Relaxed structures: P42/mnm RuIn3(101) on F-43m InP(110)

1 cell of RuIn3(101) on 3 of InP(110), with [010] along [1-1-2]; the film is strained by +2.9% and +0.9% in the plane and −1.1% along its normal. The learned potential PET-MAD placed the film on the substrate, for up to three pairs of terminations. DFT then relaxed up to 6 Å on each side of the interface, with the rest of the substrate held and the rest of the film rigid, and the same atoms of each slab alone.

The interface (93 In, 33 P and 20 Ru atoms), relaxed in r2SCAN+rVV10:
146
Lattice="4.162 5.886 0 -8.3241 5.886 0 0 0 60.48" pbc="T T F"
P -2.083 4.235 6.864
P 2.079 4.235 6.864
P -2.083 10.121 6.864
In -4.165 5.468 7.525
In -0.003 5.468 7.525
In -4.165 11.354 7.525
In -2.078 2.93 9.085
In -6.24 8.816 9.085
In -2.078 8.816 9.085
P 0.002 1.466 9.185
P -4.16 7.352 9.185
P 0.002 7.352 9.185
P -2.08 4.383 11.219
P 2.082 4.383 11.219
P -2.08 10.269 11.219
In -4.16 5.865 11.278
In 0.002 5.865 11.278
In -4.16 11.752 11.278
P 0 1.472 13.325
In -2.081 2.943 13.325
In 2.081 2.943 13.325
P -4.162 7.357 13.325
P 0 7.357 13.325
In -2.081 8.829 13.325
In 0 0 15.406
P -6.243 4.414 15.406
P -2.081 4.415 15.406
P 2.081 4.415 15.406
In -4.162 5.886 15.406
In 0 5.886 15.406
P 0 1.472 17.487
In -2.081 2.943 17.487
In 2.081 2.943 17.487
P -4.162 7.357 17.487
P 0 7.357 17.487
In -2.081 8.829 17.487
In 0 0 19.568
P -6.243 4.414 19.568
P -2.081 4.415 19.568
P 2.081 4.415 19.568
In -4.162 5.886 19.568
In 0 5.886 19.568
P 0 1.472 21.649
In -2.081 2.943 21.649
In 2.081 2.943 21.649
P -4.162 7.357 21.649
P 0 7.357 21.649
In -2.081 8.829 21.649
In -0.019 0.044 23.738
P -6.274 4.452 23.701
P 2.081 4.462 23.662
P -2.067 4.393 23.811
In -4.139 5.871 23.752
In -0.023 5.922 23.758
In -6.117 8.76 25.614
In -2.154 8.802 25.713
P -0.009 1.637 25.76
P -0.009 7.456 25.787
P -4.137 7.208 25.932
In -2.122 3.126 26.085
P 2.026 4.705 27.418
In -8.241 5.972 27.739
P -2.09 10.266 27.817
In -0.19 6.063 27.932
In -4.225 5.972 28.339
P -2.05 4.369 28.438
In -5.942 8.943 29.169
In 1.908 7.084 29.552
In -2.642 8.607 29.63
Ru -1.39 3.434 30.581
Ru -4.727 7.314 30.694
In 0.72 1.478 30.916
In -2.463 5.809 31.158
In 0.679 4.943 31.334
In -5.533 4.917 31.43
In 0.446 8.248 31.855
In -4.515 9.981 31.883
Ru 2.661 6.529 32.211
Ru -2.225 8.401 32.245
In -1.13 3.23 33.333
In -4.548 7.275 33.405
In -7.761 6.524 33.922
In -1.486 6.52 33.96
In 1.512 5.698 34.455
In -1.832 9.805 34.475
Ru -0.803 4.595 35.646
Ru -5.723 6.439 35.643
In 1.513 3.002 35.998
In -3.444 4.839 36.012
In -1.585 2.133 36.417
In -3.67 8.022 36.414
In -0.509 7.147 36.824
In -3.888 11.197 36.818
Ru 1.796 5.548 37.175
Ru -1.606 9.592 37.179
In -0.57 4.448 38.363
In -5.528 6.269 38.369
In -3.751 3.662 38.913
In 2.494 3.658 38.915
In 2.199 6.934 39.449
In -2.751 8.752 39.455
Ru -1.719 3.607 40.637
Ru -5.123 7.649 40.64
In 0.56 2.008 41.005
In -2.807 6.056 40.992
In -5.905 5.188 41.411
In 0.334 5.191 41.408
In 0.116 8.366 41.812
In -4.829 10.201 41.818
Ru 2.398 6.761 42.173
Ru -2.524 8.603 42.169
In -1.524 3.438 43.363
In -4.89 7.503 43.357
In 0.253 0.831 43.907
In -1.826 6.713 43.909
In 1.253 5.921 44.449
In -2.121 9.989 44.443
Ru -1.118 4.818 45.634
Ru -6.039 6.662 45.631
In 1.197 3.225 45.986
In -3.76 5.063 45.999
In -1.901 2.357 46.405
In -3.986 8.246 46.402
In -0.825 7.37 46.812
In -4.204 11.42 46.805
Ru 1.48 5.772 47.163
Ru -1.922 9.816 47.167
In -0.886 4.671 48.351
In -5.844 6.492 48.357
In -4.076 3.909 48.944
In 2.166 3.884 48.885
In 1.836 7.132 49.397
In -3.091 8.959 49.367
Ru -5.424 7.838 50.549
Ru -1.984 3.85 50.6
In 0.269 2.203 50.814
In -2.997 6.28 51.059
In -6.107 5.358 51.465
In 0.061 5.358 51.585
In -0.252 8.442 51.825
In -5.11 10.388 51.771
Ru -2.883 8.829 51.95
Ru 2.174 6.923 51.997
In -1.772 3.362 53.273
In -4.927 7.697 53.319
In 0.31 0.847 53.605

The strained slab of P42/mnm RuIn3(101) alone (60 In and 20 Ru atoms), relaxed in r2SCAN+rVV10:
80
Lattice="4.162 5.886 0 -8.3241 5.886 0 0 0 38.4" pbc="T T F"
In 2.449 3.842 7.06
In 2.439 6.938 7.319
In -2.786 8.62 7.362
Ru -1.409 3.461 8.599
Ru -4.86 7.597 8.577
In 0.799 1.875 8.806
In -2.657 5.838 8.783
In -5.665 5.087 8.991
In 0.53 5.176 9.165
In 0.398 8.381 9.527
In -4.542 10.117 9.815
Ru -2.253 8.533 9.993
Ru 2.65 6.654 10.059
In -1.22 3.298 11.217
In -4.54 7.336 11.185
In -7.745 6.61 11.704
In -1.489 6.6 11.653
In -1.806 9.906 12.226
In 1.496 5.782 12.253
Ru -0.808 4.7 13.436
Ru -5.729 6.544 13.433
In 1.507 3.107 13.788
In -3.45 4.944 13.802
In -1.59 2.238 14.207
In -3.676 8.127 14.204
In -0.514 7.252 14.614
In -3.894 11.302 14.607
Ru 1.791 5.654 14.965
Ru -1.612 9.698 14.969
In -0.576 4.553 16.153
In -5.533 6.374 16.159
In -3.756 3.767 16.703
In 2.488 3.763 16.705
In 2.194 7.039 17.239
In -2.757 8.857 17.245
Ru -1.725 3.712 18.427
Ru -5.128 7.754 18.43
In 0.554 2.113 18.795
In -2.813 6.162 18.782
In -5.91 5.293 19.201
In 0.328 5.296 19.198
In 0.11 8.471 19.602
In -4.834 10.306 19.608
Ru 2.393 6.866 19.963
Ru -2.529 8.708 19.959
In -4.896 7.608 21.147
In -1.529 3.543 21.153
In 0.248 0.936 21.697
In -1.831 6.818 21.699
In 1.248 6.026 22.239
In -2.126 10.094 22.233
Ru -1.124 4.923 23.424
Ru -6.045 6.767 23.421
In 1.192 3.33 23.776
In -3.765 5.168 23.789
In -1.906 2.462 24.195
In -3.991 8.351 24.192
In -0.83 7.475 24.602
In -4.21 11.525 24.595
Ru 1.475 5.877 24.953
Ru -1.927 9.921 24.957
In -0.891 4.776 26.141
In -5.849 6.597 26.147
In -4.081 4.014 26.734
In 2.161 3.989 26.675
In 1.831 7.237 27.186
In -3.096 9.065 27.157
Ru -5.429 7.943 28.339
Ru -1.99 3.955 28.39
In 0.264 2.308 28.604
In -3.003 6.385 28.849
In -6.113 5.463 29.255
In 0.056 5.463 29.375
In 3.208 4.607 29.561
In -0.257 8.547 29.615
Ru -2.888 8.934 29.74
Ru 2.169 7.029 29.787
In -1.777 3.467 31.063
In -4.932 7.802 31.109
In 0.304 0.952 31.395

The interface (93 In, 33 P and 20 Ru atoms), relaxed in r2SCAN+rVV10:
146
Lattice="4.162 5.886 0 -8.3241 5.886 0 0 0 60.48" pbc="T T F"
P -2.083 4.235 6.601
P 2.079 4.235 6.601
P -2.083 10.121 6.601
In -4.165 5.468 7.261
In -0.003 5.468 7.261
In -4.165 11.354 7.261
In -2.078 2.93 8.821
In -6.24 8.816 8.821
In -2.078 8.816 8.821
P 0.002 1.466 8.921
P -4.16 7.352 8.921
P 0.002 7.352 8.921
P -2.08 4.383 10.955
P 2.082 4.383 10.955
In -4.16 5.865 11.015
In 0.002 5.865 11.015
P -2.08 10.269 10.955
In -4.16 11.752 11.015
P 0 1.472 13.061
In -2.081 2.943 13.061
In 2.081 2.943 13.061
P -4.162 7.357 13.061
P 0 7.357 13.061
In -2.081 8.829 13.061
In 0 0 15.142
P -6.243 4.414 15.142
P -2.081 4.415 15.142
P 2.081 4.415 15.142
In -4.162 5.886 15.142
In 0 5.886 15.142
P 0 1.472 17.223
In -2.081 2.943 17.223
In 2.081 2.943 17.223
P -4.162 7.357 17.223
P 0 7.357 17.223
In -2.081 8.829 17.223
In 0 0 19.304
P -6.243 4.414 19.304
P -2.081 4.415 19.304
P 2.081 4.415 19.304
In -4.162 5.886 19.304
In 0 5.886 19.304
P 0 1.472 21.385
In -2.081 2.943 21.385
In 2.081 2.943 21.385
P -4.162 7.357 21.385
P 0 7.357 21.385
In -2.081 8.829 21.385
P -2.229 4.483 23.405
P -2.115 10.313 23.44
P 2.067 4.426 23.531
In -0.06 5.839 23.464
In 4.134 5.899 23.453
In -4.275 6.01 23.564
P -0.101 1.769 25.289
In -2.354 2.924 25.383
In -2.149 8.786 25.468
P -0.159 7.19 25.628
In 2.002 3.168 25.799
P -4.292 7.391 25.776
P -6.348 4.681 27.303
In -0.115 0.463 27.39
P -2.321 4.172 27.567
In -0.269 5.717 27.808
P 2.202 4.697 28.09
In -4.092 5.971 28.121
In -3.802 9.098 28.504
In -2.843 2.319 29.271
In -6.696 6.875 29.454
Ru 0.907 5.7 30.208
Ru -4.143 7.513 30.464
In -1.437 7.232 30.671
In 2.121 3.436 30.979
In -1.134 4.11 31.066
In -4.303 4.962 31.415
In -3.178 9.963 31.367
In -0.958 0.857 31.498
Ru -3.213 2.513 31.897
Ru -6.621 6.556 32.051
In 0.633 5.889 33.063
In -4.32 7.575 33.183
In -1.116 8.488 33.603
In 0.925 2.568 33.689
In -2.088 3.411 34.163
In -7.04 5.174 34.247
Ru 0.24 4.492 35.375
Ru -3.139 8.516 35.378
In 2.911 4.282 35.73
In -2.028 6.107 35.743
In -5.199 6.958 36.149
In 1.048 6.955 36.146
In -0.048 1.922 36.549
In -4.993 3.758 36.556
Ru -2.321 3.538 36.911
Ru -7.268 5.399 36.907
In 0.014 4.619 38.101
In -3.355 8.686 38.095
In -3.036 5.426 38.645
In 3.203 5.426 38.647
In -2.732 2.179 39.187
In -6.096 6.24 39.181
Ru 1.181 5.462 40.372
Ru -3.764 7.323 40.369
In -1.093 7.114 40.724
In -6.032 8.939 40.737
In -0.879 3.903 41.143
In -2.956 9.786 41.14
In -0.673 0.703 41.55
In -4.052 4.753 41.543
Ru -2.948 2.344 41.901
Ru -6.325 6.37 41.905
In 0.965 5.632 43.089
In -3.99 7.45 43.095
In 1.284 2.371 43.639
In -0.801 8.257 43.641
In -1.776 3.186 44.175
In -6.736 5.01 44.181
Ru 0.556 4.268 45.363
Ru -2.823 8.293 45.366
In -1.712 5.884 45.731
In -5.097 9.945 45.718
In -4.883 6.735 46.137
In 1.364 6.732 46.134
In 0.268 1.698 46.537
In -4.677 3.534 46.544
Ru -2.005 3.315 46.899
Ru -6.952 5.175 46.895
In 0.33 4.396 48.089
In -3.039 8.463 48.083
In 3.51 5.207 48.615
In -2.677 5.184 48.679
In -2.393 1.979 49.12
In -5.77 6.017 49.144
Ru 1.471 5.247 50.295
Ru -3.482 7.091 50.329
In -5.781 8.728 50.638
In -0.756 6.889 50.859
In -2.551 9.525 50.862
In -0.513 3.774 51.366
Ru -2.541 2.138 51.648
In -3.706 4.513 51.616
In 3.666 6.235 51.589
Ru -6.049 6.056 51.898
In -4.012 7.567 52.976
In 1.138 2.156 53.52
In -2.667 10.182 53.731

The strained slab of P42/mnm RuIn3(101) alone (60 In and 20 Ru atoms), relaxed in r2SCAN+rVV10:
80
Lattice="4.162 5.886 0 -8.3241 5.886 0 0 0 38.4" pbc="T T F"
In -3.862 9.841 6.641
In 1.872 5.716 6.68
In -6.346 6.468 7.3
In -1.878 7.627 8.456
Ru -4.501 8.016 8.518
In 1.487 3.576 8.816
Ru 0.395 6.238 8.763
In -1.648 4.426 8.983
In -1.256 1.309 9.405
In -4.558 5.325 9.495
In -3.683 10.351 9.535
Ru -3.624 2.678 9.895
Ru -7.003 6.909 10.008
In -4.709 7.941 11.212
In 0.27 6.156 11.314
In -1.498 8.787 11.618
In 0.58 2.86 11.743
In -2.469 3.696 12.193
In -7.374 5.528 12.302
Ru -0.11 4.76 13.45
Ru -3.489 8.784 13.452
In 2.562 4.55 13.805
In -2.378 6.375 13.818
In -5.549 7.226 14.224
In 0.699 7.223 14.22
In -0.398 2.19 14.624
In -5.343 4.026 14.631
Ru -2.671 3.807 14.986
Ru -7.618 5.667 14.981
In -0.335 4.887 16.176
In -3.705 8.954 16.17
In -3.386 5.694 16.72
In 2.853 5.694 16.721
In -3.082 2.447 17.262
In -6.446 6.508 17.255
Ru 0.831 5.73 18.446
Ru -4.114 7.591 18.443
In 1.942 3.321 18.812
In -1.442 7.382 18.799
In -1.229 4.171 19.218
In -3.305 10.054 19.215
In -1.023 0.971 19.625
In -4.402 5.021 19.618
Ru -3.298 2.612 19.975
Ru -6.675 6.638 19.98
In 0.615 5.9 21.164
In -4.339 7.718 21.17
In 0.934 2.639 21.714
In -1.151 8.525 21.715
In -2.126 3.454 22.249
In -7.086 5.278 22.256
Ru 0.206 4.536 23.437
Ru -3.173 8.561 23.44
In 2.877 4.327 23.793
In -2.062 6.152 23.806
In -5.233 7.003 24.212
In 1.014 7 24.208
In -0.082 1.966 24.612
In -5.027 3.802 24.619
Ru -2.355 3.583 24.974
Ru -7.302 5.443 24.969
In -0.019 4.664 26.164
In -3.389 8.731 26.158
In 3.16 5.475 26.69
In -3.027 5.452 26.754
In -2.742 2.247 27.195
In -6.119 6.285 27.219
Ru 1.121 5.515 28.369
Ru -3.831 7.359 28.404
In 2.194 3.11 28.712
In -1.106 7.157 28.933
In -2.901 9.793 28.936
In -0.863 4.042 29.44
In -0.846 0.617 29.663
Ru -2.891 2.406 29.722
In -4.056 4.781 29.69
Ru -6.399 6.324 29.972
In -4.362 7.835 31.051
In 0.789 2.424 31.595
In -3.017 10.45 31.806

The interface (93 In, 33 P and 20 Ru atoms), relaxed in r2SCAN+rVV10:
146
Lattice="4.162 5.886 0 -8.3241 5.886 0 0 0 60.48" pbc="T T F"
P -2.083 4.235 6.854
P 2.079 4.235 6.854
P -2.083 10.121 6.854
In -4.165 5.468 7.514
In -0.003 5.468 7.514
In -4.165 11.354 7.514
In -2.078 2.93 9.074
In -6.24 8.816 9.074
In -2.078 8.816 9.074
P 0.002 1.466 9.174
P -4.16 7.352 9.174
P 0.002 7.352 9.174
P -2.08 4.383 11.208
P 2.082 4.383 11.208
P -2.08 10.269 11.208
In -4.16 5.865 11.268
In 0.002 5.865 11.268
In -4.16 11.752 11.268
P 0 1.472 13.314
In -2.081 2.943 13.314
In 2.081 2.943 13.314
P -4.162 7.357 13.314
P 0 7.357 13.314
In -2.081 8.829 13.314
In 0 0 15.395
P -6.243 4.414 15.395
P -2.081 4.415 15.395
P 2.081 4.415 15.395
In -4.162 5.886 15.395
In 0 5.886 15.395
P 0 1.472 17.476
In -2.081 2.943 17.476
In 2.081 2.943 17.476
P -4.162 7.357 17.476
P 0 7.357 17.476
In -2.081 8.829 17.476
In 0 0 19.557
P -6.243 4.414 19.557
P -2.081 4.415 19.557
P 2.081 4.415 19.557
In -4.162 5.886 19.557
In 0 5.886 19.557
P 0 1.472 21.638
In -2.081 2.943 21.638
In 2.081 2.943 21.638
P -4.162 7.357 21.638
P 0 7.357 21.638
In -2.081 8.829 21.638
P -2.107 4.451 23.666
In -4.204 5.881 23.703
In -0.003 5.892 23.732
P -2.083 10.255 23.718
In -4.151 11.721 23.683
P 2.08 4.388 23.801
P -0.001 1.544 25.654
In -2.122 2.93 25.679
P -4.155 7.258 25.831
In -2.133 8.823 25.834
P -0.022 7.308 25.854
In -6.182 8.79 25.928
P -6.407 4.684 27.738
P -1.869 4.223 27.837
In -0.253 0.522 27.93
In 0.257 5.649 27.858
In -3.943 5.782 27.95
P 2.373 3.606 28.487
In -2.241 7.868 29.059
In -3.099 2.489 29.435
Ru -5.291 4.26 29.81
Ru 2.084 5.841 29.75
In -3.921 10.213 30.12
In 1.452 3.446 30.904
In -3.214 5.31 31.046
In -6.073 6.362 31.224
In -0.019 6.003 31.337
In -0.903 0.986 31.924
In -1.628 8.716 32.018
Ru 1.419 2.089 33.141
Ru -1.927 6.127 33.152
In -0.846 3.671 33.544
In -4.201 7.786 33.482
In 2.249 4.549 33.948
In -4.009 4.571 34.016
In -7.173 5.421 34.236
In 0.376 7.259 34.308
Ru -1.116 1.125 34.683
Ru -1.9 8.871 34.679
In 1.22 2.205 35.873
In -2.149 6.272 35.867
In -1.83 3.012 36.417
In -3.915 8.898 36.419
In -4.89 3.826 36.953
In 2.636 5.651 36.959
Ru -2.559 4.909 38.141
Ru -5.938 8.934 38.144
In 0.113 4.7 38.496
In -4.826 6.525 38.51
In 0.327 1.489 38.916
In -1.75 7.372 38.912
In -2.846 2.339 39.316
In -3.629 10.061 39.322
Ru -5.12 3.956 39.677
Ru 2.42 5.816 39.673
In 2.171 3.218 40.861
In -2.784 5.037 40.867
In -5.834 5.843 41.411
In 0.405 5.843 41.413
In -0.57 0.772 41.947
In -1.368 8.482 41.953
Ru -1.618 5.879 43.138
Ru -6.563 7.74 43.135
In -0.506 3.47 43.504
In -3.891 7.531 43.49
In -3.677 4.321 43.91
In 2.57 4.318 43.906
In -6.85 5.17 44.31
In 0.691 7.006 44.316
Ru -0.8 0.901 44.671
Ru -1.584 8.647 44.667
In -1.833 6.049 45.855
In -6.788 7.868 45.861
In -1.514 2.788 46.406
In -3.599 8.675 46.407
In -4.574 3.603 46.941
In 2.952 5.428 46.947
Ru -2.243 4.686 48.129
Ru -5.622 8.71 48.132
In 0.421 4.455 48.507
In -4.553 6.275 48.539
In 0.67 1.259 48.868
In -1.455 7.138 48.883
In -2.553 2.117 49.294
In -3.333 9.829 49.306
Ru -4.84 3.694 49.642
Ru 2.735 5.598 49.655
In -2.492 4.838 50.767
In -5.861 8.95 50.887
In -5.669 5.362 51.534
In 0.836 5.774 51.499
In -0.218 0.66 51.803
In -0.988 8.159 51.963
Ru -1.412 5.675 52.927
Ru -6.388 7.466 52.886
In -3.75 7.13 53.18
In 0.123 3.469 53.345
In -3.205 3.868 53.634

The strained slab of P42/mnm RuIn3(101) alone (60 In and 20 Ru atoms), relaxed in r2SCAN+rVV10:
80
Lattice="4.162 5.886 0 -8.3241 5.886 0 0 0 38.4" pbc="T T F"
In -2.309 7.656 6.954
In -3.852 10.679 7.322
In -3.242 2.385 7.58
Ru -5.443 4.075 7.666
Ru 2.082 5.867 7.709
In -3.231 5.325 8.568
In 1.823 3.501 8.743
In -0.193 5.825 9.024
In -6.045 6.218 9.13
In -0.862 1.011 9.729
In -1.734 8.644 9.837
Ru 1.43 2.065 10.929
Ru -2.001 6.059 10.935
In -0.854 3.644 11.331
In -4.237 7.678 11.351
In -4.036 4.492 11.71
In 2.213 4.535 11.746
In 0.328 7.183 12.047
In -7.207 5.382 12.084
Ru -1.15 1.087 12.478
Ru -1.935 8.833 12.474
In 1.186 2.167 13.668
In -2.183 6.235 13.662
In -1.865 2.974 14.212
In -3.95 8.86 14.214
In -4.925 3.788 14.747
In 2.601 5.613 14.754
Ru -2.593 4.871 15.936
Ru -5.972 8.896 15.938
In 0.079 4.662 16.291
In -4.861 6.487 16.304
In 0.292 1.451 16.71
In -1.784 7.335 16.707
In -2.881 2.301 17.11
In -3.664 10.023 17.117
Ru -5.154 3.918 17.472
Ru 2.385 5.778 17.468
In 2.136 3.18 18.656
In -2.818 4.999 18.662
In -5.869 5.805 19.206
In 0.37 5.805 19.207
In -0.605 0.734 19.741
In -1.403 8.444 19.748
Ru -1.652 5.841 20.933
Ru -6.597 7.702 20.93
In -0.541 3.432 21.298
In -3.925 7.493 21.285
In -3.712 4.283 21.704
In 2.536 4.28 21.701
In -6.885 5.132 22.104
In 0.656 6.969 22.111
Ru -0.834 0.863 22.466
Ru -1.619 8.609 22.462
In -1.868 6.011 23.65
In -6.822 7.83 23.656
In -1.549 2.751 24.2
In -3.634 8.637 24.201
In -4.609 3.565 24.735
In 2.917 5.39 24.742
Ru -2.277 4.648 25.924
Ru -5.656 8.672 25.926
In 0.387 4.417 26.302
In -4.587 6.237 26.334
In 0.636 1.221 26.663
In -1.489 7.101 26.677
In -2.587 2.079 27.088
In -3.367 9.791 27.1
Ru -4.875 3.656 27.437
Ru 2.701 5.56 27.45
In -2.526 4.8 28.561
In -5.895 8.912 28.682
In -5.704 5.324 29.328
In 0.802 5.736 29.293
In -0.252 0.622 29.598
In -1.022 8.121 29.757
Ru -1.446 5.637 30.721
Ru -6.423 7.428 30.681
In -3.784 7.092 30.974
In 0.088 3.431 31.14
In -3.24 3.83 31.428
